Relaxed structures from a DFT study of these cases:
- W on In's site with added H near the interface of amorphous HfO2 on amorphous In3GaZn2O8
- W on In's site near the interface of amorphous HfO2 on amorphous In3GaZn2O8

They can include metastable forms and reference structures, such as a clean host or a free molecule. Learned potentials proposed many of the starting structures, and made any amorphous part.

A periodic cell (Ga10HHf40In29O160WZn20, charge +2), relaxed in r2SCAN:
261
Lattice="11 0 0 0 11 0 0 0 26.6804" pbc="T T T"
O 4.358 5.73 0.349
In 1.725 9.238 0.253
O 5.092 10.989 0.494
Ga 0.838 4.083 0.739
O 3.471 8.252 0.739
O 10.514 5.399 0.928
In 9.631 1.828 0.961
Zn 5.119 1.86 1.042
O 0.397 7.797 1.147
O 7.004 5.286 1.445
Zn 6.913 7.37 1.413
O 7.407 9.654 1.494
O 8.854 7.338 1.618
In 9.607 9.392 1.795
In 1.911 0.95 1.917
O 0.603 2.607 1.92
In 4.89 9.495 1.947
O 0.698 10.229 1.884
O 1.948 5.058 1.968
In 3.662 6.509 2.125
Zn 7.228 0.416 2.283
In 8.889 5.246 2.337
O 3.597 2.149 2.357
Ga 0.729 6.446 2.405
O 9.235 0.401 2.496
O 6.413 2.256 2.535
Zn 5.914 4.101 2.455
O 9.144 3.182 2.762
O 5.404 7.602 2.769
O 3.149 10.418 2.895
Zn 3.023 3.78 3.204
O 2.107 7.327 3.319
O 4.594 5.005 3.479
In 1.541 9.26 3.637
O 5.796 10.694 3.555
O 10.523 5.881 3.679
Zn 4.268 0.877 3.775
O 10.276 9.075 3.893
Zn 7.759 2.416 3.97
In 10.997 3.36 3.966
O 7.906 5.606 4.24
O 0.668 1.257 4.28
In 9.957 0.093 4.532
In 5.816 6.561 4.631
O 1.887 3.868 4.737
In 9.281 7.355 4.667
O 7.33 8.066 4.94
O 8.028 0.671 4.963
In 6.67 9.924 5.306
O 3.52 1.352 5.448
O 9.77 3.583 5.628
O 3.869 6.906 5.612
O 7.049 3.071 5.693
O 1.886 9.412 5.69
Ga 8.089 4.62 5.836
In 2.677 5.216 6.078
In 1.565 1.107 6.185
O 6.323 5.482 6.347
Ga 3.361 8.479 6.389
O 4.783 9.695 6.357
O 9.996 7.878 6.569
O 10.692 10.976 6.572
Ga 4.306 0.427 6.825
Zn 5.498 3.604 6.911
In 7.676 1.426 6.952
Zn 0.413 9.132 6.975
O 7.478 10.351 7.211
O 0.994 5.416 7.265
O 5.595 1.574 7.405
O 3.821 4.319 7.539
O 8.822 5.255 7.456
In 10.579 3.891 7.616
O 2.805 0.321 7.881
O 0.882 2.195 7.913
Ga 9.206 6.978 7.915
O 9.123 2.27 8.137
Zn 6.41 6.071 8.123
O 2.698 8.11 8.084
In 10.42 0.554 8.593
Zn 1.514 6.614 8.619
O 6.329 4.096 8.825
O 7.621 7.544 8.756
O 0.564 9.65 8.957
In 7.083 9.676 9.081
Zn 2.2 1.962 9.327
O 10.519 6.945 9.282
Zn 5.457 1.392 9.38
In 2.752 9.864 9.418
In 4.294 4.585 9.59
O 7.311 1.178 9.703
In 8.023 3.379 9.739
O 5.277 6.494 9.711
O 5.037 10.438 9.707
O 10.062 4.226 9.781
O 9.095 10.012 9.764
O 4.04 2.526 9.851
Ga 10.384 8.68 10.118
O 2.513 6.04 10.252
O 10.559 1.037 10.605
O 2.425 0.464 10.752
Ga 9.781 5.835 10.819
In 3.873 7.669 10.835
H 1.336 7.311 10.933
O 1.71 3.097 11.02
In 6.957 7.03 10.956
In 8.569 0.623 11.238
O 7.971 5.247 11.16
O 6.766 9.118 11.202
O 9.143 7.633 11.277
O 0.826 8.035 11.343
In 10.697 2.966 11.503
Ga 5.378 10.322 11.585
O 8.572 2.717 11.759
In 3.624 2.092 11.881
O 4.039 4.298 11.925
Zn 0.957 0.25 12.006
In 1.996 4.947 11.989
O 10.809 5.153 12.238
O 5.553 1.08 12.253
O 5.273 6.873 12.459
Zn 7.989 4.188 12.922
O 10.726 9.689 12.871
In 8.841 8.771 13
O 2.215 9.728 12.958
O 8.086 10.793 13.043
O 10.909 1.543 13.151
Ga 4.948 5.211 13.227
O 2.22 6.842 13.276
W 1.088 8.35 13.38
O 5.121 9.959 13.488
O 2.728 1.371 13.576
O 6.268 4.08 13.748
O 1.504 4.029 13.815
O 10.567 7.379 13.937
Zn 5.66 8.118 13.953
O 7.518 7.771 14.093
Hf 6.343 0.538 14.259
Zn 9.733 0.526 14.349
Zn 3.346 10.63 14.259
O 8.899 4.911 14.446
Hf 10.938 5.262 14.488
Hf 1.215 2.199 14.673
O 4.271 5.387 14.973
O 5.141 1.95 15.137
O 1.659 8.524 15.172
O 8.116 0.593 15.358
O 10.628 3.318 15.363
O 0.357 0.298 15.482
Zn 8.243 6.692 15.478
Hf 3.049 6.949 15.632
O 4.733 8.108 15.642
Hf 5.744 3.922 15.774
O 1.441 5.75 15.942
O 5.81 10.743 16.072
O 2.984 10.692 16.173
O 2.394 2.351 16.299
O 7.415 2.842 16.365
O 6.938 5.428 16.431
O 9.957 5.989 16.351
Hf 9.087 4.033 16.542
Hf 1.104 9.965 16.716
Hf 4.251 1.184 16.881
O 7.621 7.958 17.023
Hf 5.795 8.965 17.178
Hf 7.805 0.964 17.311
O 4.591 3.425 17.333
O 10.821 8.329 17.42
O 2.599 7.579 17.494
O 9.542 10.695 17.639
O 0.057 4.131 17.727
Hf 0.59 6.397 17.743
Hf 1.942 3.326 17.981
O 9.25 2.121 18.17
O 5.917 1.3 18.258
O 8.551 4.691 18.337
Hf 9.016 8.819 18.336
Hf 7.01 6.091 18.388
O 5.31 7.439 18.421
O 4.467 9.955 18.459
O 7.229 10.088 18.463
O 1.277 10.738 18.532
O 3.328 1.883 18.694
O 2.139 5.144 18.822
O 0.86 2.147 19.21
Hf 10.441 0.574 19.301
O 5.905 4.859 19.346
Hf 5.205 3.025 19.435
Hf 3.565 8.162 19.39
Hf 10.009 3.704 19.509
O 8.315 7.238 19.507
O 10.636 5.905 19.57
O 1.446 7.735 19.802
O 9.985 9.521 20.003
Hf 5.889 10.737 20.023
Hf 2.478 0.703 20.149
O 6.815 2.457 20.458
O 4.508 1.059 20.731
O 9.756 1.95 20.718
Hf 1.495 5.798 20.705
O 3.612 6.613 20.676
O 2.696 9.726 20.741
O 8.688 4.541 20.806
O 5.072 9.084 20.885
O 0.602 0.2 21.051
O 4.278 3.698 21.148
O 0.429 4.01 21.098
Hf 9.262 6.39 21.196
Hf 0.676 9.086 21.237
O 7.332 10.687 21.355
O 2.268 1.951 21.756
O 0.075 7 21.942
Hf 7.448 3.471 21.991
Hf 0.271 2.153 22.116
O 7.978 7.656 22.104
Hf 4.397 5.505 22.226
O 6.408 5.208 22.399
O 2.258 5.654 22.572
Hf 3.902 9.135 22.591
Hf 4.135 2.166 22.667
Hf 8.173 9.567 22.681
O 1.956 8.577 22.839
O 10.185 9.415 22.815
O 4.181 0.033 23.11
O 8.86 5.442 23.137
O 6.176 2.356 23.251
O 8.891 2.641 23.271
O 4.812 7.377 23.273
O 4.032 4.065 23.633
O 0.58 0.682 23.739
O 0.436 3.26 23.833
Hf 7.24 6.618 23.825
Hf 1.342 6.883 23.866
O 7.251 8.682 24.287
O 8.604 10.956 24.265
Hf 9.725 4.218 24.545
O 3.211 1.841 24.563
Hf 7.511 1.728 24.7
Hf 10.484 10.262 24.712
O 6.128 0.208 24.914
O 10.923 5.915 24.939
O 3.741 9.194 24.861
O 5.743 5.796 25.007
O 2.797 6.31 25.084
Hf 4.124 0.117 25.249
O 0.567 8.51 25.25
Hf 1.173 1.902 25.275
O 8.057 3.528 25.503
O 8.368 6.31 25.542
Hf 3.876 4.311 25.609
Hf 4.48 7.381 25.608
Hf 7.256 9.91 26.096
O 10.843 0.578 26.219
O 10.602 3.133 26.211
O 9.273 9.166 26.237
O 5.329 3.135 26.321
O 2.184 3.499 26.296
Zn 6.774 4.711 26.308
Hf 10.014 7.121 26.373
O 2.388 0.298 26.495
O 6.032 8.292 26.582
O 7.913 0.977 26.662

A periodic cell (Ga10HHf40In29O160WZn20, charge +2), relaxed in r2SCAN:
261
Lattice="11 0 0 0 11 0 0 0 26.6804" pbc="T T T"
In 1.734 9.238 0.237
O 4.363 5.736 0.344
O 5.108 10.988 0.481
Ga 0.843 4.083 0.734
O 3.477 8.254 0.739
O 10.522 5.402 0.924
In 9.642 1.817 0.965
Zn 5.156 1.854 1.042
O 0.403 7.804 1.149
O 7.019 5.272 1.443
Zn 6.92 7.351 1.394
O 7.406 9.665 1.498
O 8.858 7.339 1.608
In 9.612 9.393 1.794
In 1.944 0.957 1.882
O 0.62 2.6 1.914
In 4.919 9.494 1.938
O 0.71 10.245 1.862
O 1.959 5.064 1.955
In 3.675 6.511 2.123
Zn 7.245 0.402 2.337
In 8.905 5.245 2.34
O 3.624 2.154 2.357
Ga 0.743 6.449 2.402
O 9.248 0.396 2.514
Zn 5.935 4.088 2.464
O 6.432 2.242 2.557
O 9.163 3.179 2.762
O 5.424 7.6 2.763
O 3.174 10.427 2.861
Zn 3.04 3.787 3.193
O 2.12 7.331 3.322
O 4.613 5.008 3.472
In 1.556 9.273 3.594
O 5.808 10.674 3.587
O 10.537 5.891 3.676
Zn 4.283 0.873 3.776
O 10.294 9.067 3.881
Zn 7.794 2.412 3.985
In 0.02 3.335 3.967
O 7.923 5.604 4.236
O 0.673 1.248 4.3
In 9.979 0.065 4.562
In 5.837 6.563 4.619
O 1.897 3.898 4.713
In 9.314 7.353 4.679
O 8.051 0.659 4.985
O 7.361 8.059 4.961
In 6.697 9.913 5.338
O 3.556 1.326 5.466
O 9.781 3.582 5.618
O 3.886 6.915 5.606
O 1.933 9.51 5.627
O 7.073 3.063 5.708
Ga 8.106 4.622 5.834
In 2.671 5.235 6.074
In 1.605 1.001 6.178
O 6.342 5.487 6.331
Ga 3.357 8.498 6.338
O 4.819 9.665 6.403
O 10.048 7.874 6.58
O 10.732 10.906 6.598
Ga 4.343 0.407 6.845
Zn 5.515 3.597 6.895
In 7.701 1.418 6.974
Zn 0.539 9.061 7.03
O 7.521 10.341 7.248
O 1.001 5.403 7.282
O 5.623 1.561 7.424
O 3.836 4.307 7.493
O 8.84 5.25 7.458
In 10.616 3.863 7.593
O 2.852 0.265 7.909
O 0.938 2.163 7.895
Ga 9.226 6.974 7.906
O 2.463 8.142 7.935
O 9.177 2.252 8.127
Zn 6.413 6.09 8.097
In 10.489 0.561 8.592
Zn 1.474 6.58 8.69
O 6.34 4.135 8.81
O 7.646 7.542 8.774
O 0.547 9.67 9.031
In 7.124 9.656 9.114
Zn 2.255 1.972 9.315
O 10.501 6.952 9.31
Zn 5.481 1.401 9.399
In 2.733 9.822 9.45
In 4.278 4.604 9.542
O 7.348 1.265 9.711
In 8.046 3.411 9.704
O 5.251 6.541 9.661
O 4.076 2.557 9.848
O 10.094 4.215 9.756
O 5.165 10.434 9.783
O 9.083 10 9.912
O 2.576 5.931 10.184
Ga 10.398 8.666 10.174
O 10.643 1.062 10.603
O 2.535 0.492 10.722
Ga 9.793 5.808 10.783
In 3.764 7.631 10.804
In 6.907 6.968 10.931
O 1.745 3.112 11.05
O 7.977 5.236 11.131
In 8.651 0.733 11.223
O 6.786 9.045 11.3
O 9.163 7.587 11.381
In 10.741 2.992 11.532
O 0.735 8.109 11.457
Ga 5.511 10.42 11.641
O 8.632 2.775 11.752
In 3.662 2.182 11.902
O 4.021 4.34 11.941
Zn 1.145 0.468 12.018
In 1.984 5.025 12.011
O 10.806 5.123 12.226
O 5.532 1.179 12.291
O 5.202 6.911 12.421
In 8.492 8.936 12.838
Zn 7.995 4.19 12.928
O 2.183 9.79 12.933
O 7.868 10.916 12.914
H 10.009 6.925 13.075
O 10.892 1.458 13.179
Ga 4.935 5.25 13.223
W 0.994 8.475 13.23
O 10.475 9.614 13.332
O 2.188 6.873 13.361
O 2.679 1.34 13.524
O 5.158 10.008 13.505
O 6.26 4.113 13.719
O 1.491 3.95 13.806
O 10.501 7.129 13.89
Zn 5.625 8.114 13.955
O 7.485 7.722 14.071
Hf 6.361 0.621 14.289
Zn 3.381 10.65 14.255
Zn 9.865 0.307 14.463
O 8.925 4.84 14.461
Hf 10.985 5.13 14.563
Hf 1.202 2.115 14.728
O 4.256 5.418 14.959
O 5.06 1.977 15.121
O 1.514 8.5 15.101
O 8.176 0.464 15.324
O 10.631 3.236 15.425
Zn 8.287 6.686 15.461
Hf 2.954 6.987 15.514
O 0.468 0.256 15.595
O 4.658 8.142 15.607
Hf 5.711 3.935 15.744
O 1.472 5.695 15.996
O 5.862 10.809 16.111
O 7.383 2.76 16.244
O 3.058 10.675 16.162
O 2.423 2.374 16.304
O 6.965 5.378 16.411
O 9.957 5.942 16.37
Hf 9.029 3.974 16.552
Hf 1.238 9.821 16.761
Hf 4.256 1.207 16.901
O 7.572 7.938 17.01
Hf 5.745 8.964 17.157
Hf 7.781 0.909 17.276
O 4.628 3.442 17.345
O 2.476 7.785 17.406
O 10.752 8.317 17.431
O 9.467 10.694 17.674
O 0.046 4.133 17.753
Hf 0.549 6.406 17.751
Hf 1.93 3.353 17.978
O 9.218 2.139 18.106
O 5.921 1.31 18.281
O 8.504 4.668 18.335
Hf 8.97 8.809 18.346
Hf 6.978 6.088 18.366
O 5.242 7.43 18.372
O 4.438 9.967 18.454
O 7.175 10.054 18.459
O 1.283 10.684 18.558
O 3.325 1.915 18.703
O 2.136 5.188 18.803
O 0.858 2.121 19.171
Hf 10.441 0.564 19.272
Hf 5.205 3.042 19.445
O 5.876 4.892 19.37
Hf 3.527 8.179 19.377
Hf 9.98 3.692 19.498
O 8.268 7.22 19.503
O 10.609 5.912 19.569
O 1.425 7.737 19.792
O 9.963 9.504 20.005
Hf 5.869 10.731 20.019
Hf 2.466 0.708 20.14
O 6.81 2.495 20.477
O 4.498 1.065 20.73
O 9.747 1.936 20.681
Hf 1.478 5.8 20.701
O 3.587 6.633 20.675
O 2.681 9.73 20.747
O 8.688 4.539 20.811
O 5.048 9.074 20.866
O 0.583 0.201 21.043
O 4.253 3.705 21.147
O 0.429 3.993 21.065
Hf 9.243 6.392 21.191
Hf 0.659 9.09 21.231
O 7.311 10.685 21.35
O 2.253 1.945 21.754
O 0.062 6.995 21.937
Hf 7.439 3.498 22.012
Hf 0.251 2.145 22.104
O 7.97 7.663 22.105
Hf 4.384 5.515 22.214
O 6.394 5.229 22.397
O 2.245 5.65 22.566
Hf 3.887 9.134 22.582
Hf 4.127 2.171 22.658
Hf 8.166 9.575 22.677
O 1.942 8.576 22.836
O 10.179 9.415 22.812
O 4.181 0.031 23.102
O 8.844 5.437 23.135
O 6.171 2.365 23.256
O 8.902 2.637 23.256
O 4.798 7.383 23.272
O 4.031 4.075 23.629
O 0.574 0.683 23.729
O 0.437 3.261 23.819
Hf 7.235 6.629 23.829
Hf 1.337 6.882 23.862
O 7.245 8.693 24.286
O 8.607 10.96 24.257
Hf 9.731 4.217 24.538
O 3.211 1.844 24.552
Hf 7.517 1.73 24.692
Hf 10.482 10.263 24.709
O 6.133 0.213 24.905
O 10.917 5.915 24.933
O 3.73 9.199 24.862
O 5.743 5.803 25.007
O 2.794 6.314 25.082
Hf 4.13 0.122 25.236
O 0.562 8.508 25.248
Hf 1.173 1.906 25.26
O 8.053 3.538 25.479
O 8.365 6.33 25.542
Hf 3.879 4.315 25.606
Hf 4.477 7.386 25.606
Hf 7.255 9.923 26.1
O 10.85 0.581 26.211
O 10.602 3.134 26.206
O 9.272 9.176 26.239
O 5.33 3.139 26.324
O 2.186 3.499 26.288
Zn 6.773 4.71 26.305
Hf 10.015 7.125 26.374
O 2.395 0.303 26.479
O 6.033 8.296 26.584
O 7.924 0.986 26.651

A periodic cell (Ga10HHf40In29O160WZn20, charge +2), relaxed in r2SCAN:
261
Lattice="11 0 0 0 11 0 0 0 26.6804" pbc="T T T"
In 1.726 9.244 0.247
O 4.351 5.735 0.345
O 5.095 10.989 0.494
Ga 0.84 4.085 0.734
O 3.468 8.256 0.742
O 10.518 5.402 0.923
In 9.637 1.826 0.958
Zn 5.122 1.86 1.036
O 0.394 7.804 1.147
O 7.008 5.285 1.442
Zn 6.917 7.371 1.403
O 7.411 9.654 1.493
O 8.857 7.338 1.622
In 9.614 9.39 1.797
In 1.916 0.955 1.919
O 0.6 2.608 1.913
In 4.897 9.494 1.947
O 0.708 10.232 1.889
O 1.948 5.052 1.974
In 3.666 6.507 2.124
Zn 7.235 0.413 2.284
In 8.893 5.246 2.334
O 3.6 2.157 2.354
Zn 5.916 4.094 2.442
Ga 0.734 6.449 2.399
O 9.242 0.399 2.497
O 6.407 2.247 2.549
O 9.145 3.182 2.768
O 5.411 7.599 2.764
O 3.162 10.424 2.898
Zn 3.028 3.783 3.216
O 2.113 7.325 3.317
O 4.603 5.003 3.472
In 1.559 9.26 3.638
O 5.813 10.687 3.564
O 10.534 5.878 3.676
Zn 4.296 0.886 3.759
O 10.291 9.078 3.9
Zn 7.761 2.41 3.976
In 0.003 3.377 3.96
O 7.924 5.602 4.242
O 0.688 1.27 4.271
In 9.98 0.102 4.528
In 5.831 6.556 4.619
In 9.294 7.354 4.667
O 1.894 3.857 4.756
O 7.342 8.064 4.933
O 8.049 0.669 4.973
In 6.695 9.922 5.317
O 3.551 1.361 5.437
O 9.801 3.6 5.641
O 3.89 6.897 5.614
O 7.084 3.064 5.712
O 1.906 9.384 5.693
Ga 8.114 4.622 5.842
In 2.682 5.223 6.09
In 1.594 1.165 6.173
O 6.341 5.479 6.332
Ga 3.383 8.467 6.394
O 4.806 9.688 6.363
O 10.732 0.004 6.567
O 9.997 7.881 6.575
Ga 4.332 0.427 6.807
Zn 5.523 3.59 6.9
In 7.713 1.415 6.971
Zn 0.414 9.141 6.95
O 7.53 10.337 7.222
O 1.014 5.45 7.288
O 5.627 1.554 7.41
O 3.834 4.274 7.506
O 8.835 5.257 7.473
In 10.614 3.912 7.626
O 2.834 0.333 7.868
O 0.929 2.217 7.926
Ga 9.226 6.979 7.931
O 9.167 2.27 8.147
Zn 6.402 6.09 8.094
O 2.743 8.09 8.1
In 10.487 0.572 8.596
Zn 1.51 6.62 8.697
O 6.343 4.115 8.816
O 7.631 7.551 8.758
O 0.579 9.646 8.931
In 7.137 9.687 9.102
Zn 2.251 1.975 9.343
O 10.536 6.956 9.307
Zn 5.48 1.385 9.386
In 2.769 9.86 9.368
In 4.284 4.581 9.557
O 7.342 1.177 9.694
In 8.053 3.416 9.713
O 5.256 6.516 9.666
O 5.112 10.409 9.749
O 10.097 4.242 9.782
O 9.131 10.018 9.847
O 4.08 2.53 9.868
Ga 10.432 8.68 10.139
O 2.581 5.913 10.201
O 10.647 1.047 10.613
O 2.519 0.441 10.733
Ga 9.802 5.842 10.844
In 3.778 7.611 10.796
In 6.923 6.979 10.904
O 1.75 3.078 11.063
In 8.645 0.704 11.228
O 7.984 5.239 11.152
O 9.135 7.622 11.292
O 6.8 9.069 11.26
In 10.735 2.984 11.532
O 0.727 8.189 11.476
Ga 5.487 10.385 11.614
O 8.614 2.754 11.73
In 3.668 2.152 11.925
O 4.037 4.312 11.948
Zn 1.113 0.437 12.049
In 2.003 4.99 12.019
H 2.667 9.557 12.052
O 10.823 5.103 12.244
O 5.544 1.143 12.271
O 5.261 6.886 12.425
In 8.531 8.882 12.829
Zn 7.992 4.18 12.921
O 2.192 9.745 12.881
O 7.903 10.874 12.932
O 10.878 1.473 13.186
Ga 4.958 5.236 13.22
W 0.78 8.249 13.318
O 2.194 6.838 13.36
O 10.48 9.631 13.392
O 2.677 1.299 13.535
O 5.143 9.982 13.488
O 6.266 4.086 13.726
O 1.497 3.934 13.813
O 10.535 7.109 13.917
Zn 5.638 8.101 13.95
O 7.503 7.752 14.11
Hf 6.354 0.586 14.274
Zn 3.341 10.573 14.278
Zn 9.85 0.309 14.471
O 8.913 4.803 14.469
Hf 10.961 5.114 14.535
Hf 1.206 2.104 14.733
O 4.265 5.421 14.952
O 1.605 8.6 15.027
O 5.085 1.97 15.117
O 8.16 0.508 15.326
O 10.642 3.232 15.434
Zn 8.283 6.67 15.462
Hf 2.966 6.99 15.483
O 0.464 0.26 15.605
O 4.669 8.139 15.605
Hf 5.721 3.934 15.749
O 1.458 5.729 15.966
O 5.858 10.793 16.105
O 3.063 10.69 16.185
O 2.431 2.384 16.303
O 7.38 2.781 16.294
O 6.955 5.393 16.413
O 9.947 5.938 16.359
Hf 9.043 3.968 16.559
Hf 1.245 9.822 16.766
Hf 4.264 1.214 16.892
O 7.572 7.936 17.021
Hf 5.75 8.96 17.158
Hf 7.778 0.92 17.281
O 4.627 3.443 17.344
O 2.458 7.806 17.374
O 10.749 8.322 17.404
Hf 0.551 6.409 17.731
O 9.463 10.7 17.674
O 0.055 4.142 17.752
Hf 1.94 3.356 17.977
O 9.23 2.142 18.112
O 5.918 1.305 18.283
O 8.511 4.677 18.338
Hf 8.97 8.814 18.342
Hf 6.98 6.09 18.368
O 5.233 7.423 18.37
O 4.442 9.959 18.461
O 7.176 10.053 18.462
O 1.283 10.687 18.558
O 3.329 1.916 18.703
O 2.14 5.201 18.788
O 0.862 2.126 19.17
Hf 10.441 0.572 19.269
Hf 5.208 3.041 19.444
O 5.881 4.89 19.372
Hf 3.53 8.182 19.374
Hf 9.988 3.7 19.499
O 8.269 7.226 19.507
O 10.613 5.92 19.565
O 1.43 7.746 19.783
O 9.969 9.506 19.999
Hf 5.868 10.727 20.018
Hf 2.468 0.711 20.138
O 6.813 2.493 20.477
O 4.5 1.063 20.732
O 9.752 1.943 20.684
Hf 1.479 5.809 20.69
O 3.586 6.633 20.672
O 2.682 9.734 20.748
O 8.694 4.541 20.815
O 5.047 9.07 20.868
O 0.584 0.206 21.042
O 4.255 3.703 21.146
O 0.439 3.998 21.061
Hf 9.244 6.397 21.187
Hf 0.66 9.096 21.227
O 7.309 10.684 21.352
O 2.256 1.946 21.755
O 0.062 7.002 21.932
Hf 7.439 3.499 22.01
Hf 0.257 2.149 22.102
O 7.97 7.665 22.107
Hf 4.38 5.514 22.21
O 6.391 5.228 22.397
O 2.242 5.654 22.56
Hf 3.886 9.136 22.583
Hf 4.128 2.169 22.66
Hf 8.164 9.576 22.679
O 1.94 8.579 22.835
O 10.177 9.421 22.811
O 4.179 0.032 23.108
O 8.839 5.439 23.139
O 6.17 2.367 23.259
O 8.894 2.638 23.262
O 4.795 7.383 23.273
O 4.026 4.074 23.626
O 0.573 0.685 23.733
O 0.435 3.262 23.819
Hf 7.229 6.629 23.826
Hf 1.334 6.884 23.857
O 7.241 8.693 24.285
O 8.601 10.96 24.266
Hf 9.728 4.215 24.535
O 3.209 1.844 24.558
Hf 7.509 1.732 24.697
Hf 10.481 10.263 24.708
O 6.125 0.215 24.916
O 10.912 5.919 24.929
O 3.724 9.199 24.864
O 5.736 5.802 25.007
O 2.789 6.313 25.078
Hf 4.122 0.12 25.244
O 0.561 8.511 25.249
Hf 1.172 1.904 25.266
O 8.055 3.536 25.491
O 8.356 6.331 25.546
Hf 3.876 4.316 25.602
Hf 4.47 7.387 25.607
Hf 7.254 9.915 26.096
O 10.845 0.578 26.216
O 10.601 3.134 26.203
O 9.271 9.171 26.237
O 5.329 3.143 26.324
O 2.182 3.505 26.286
Zn 6.776 4.72 26.301
Hf 10.012 7.125 26.369
O 2.389 0.307 26.495
O 6.026 8.297 26.581
O 7.912 0.986 26.665
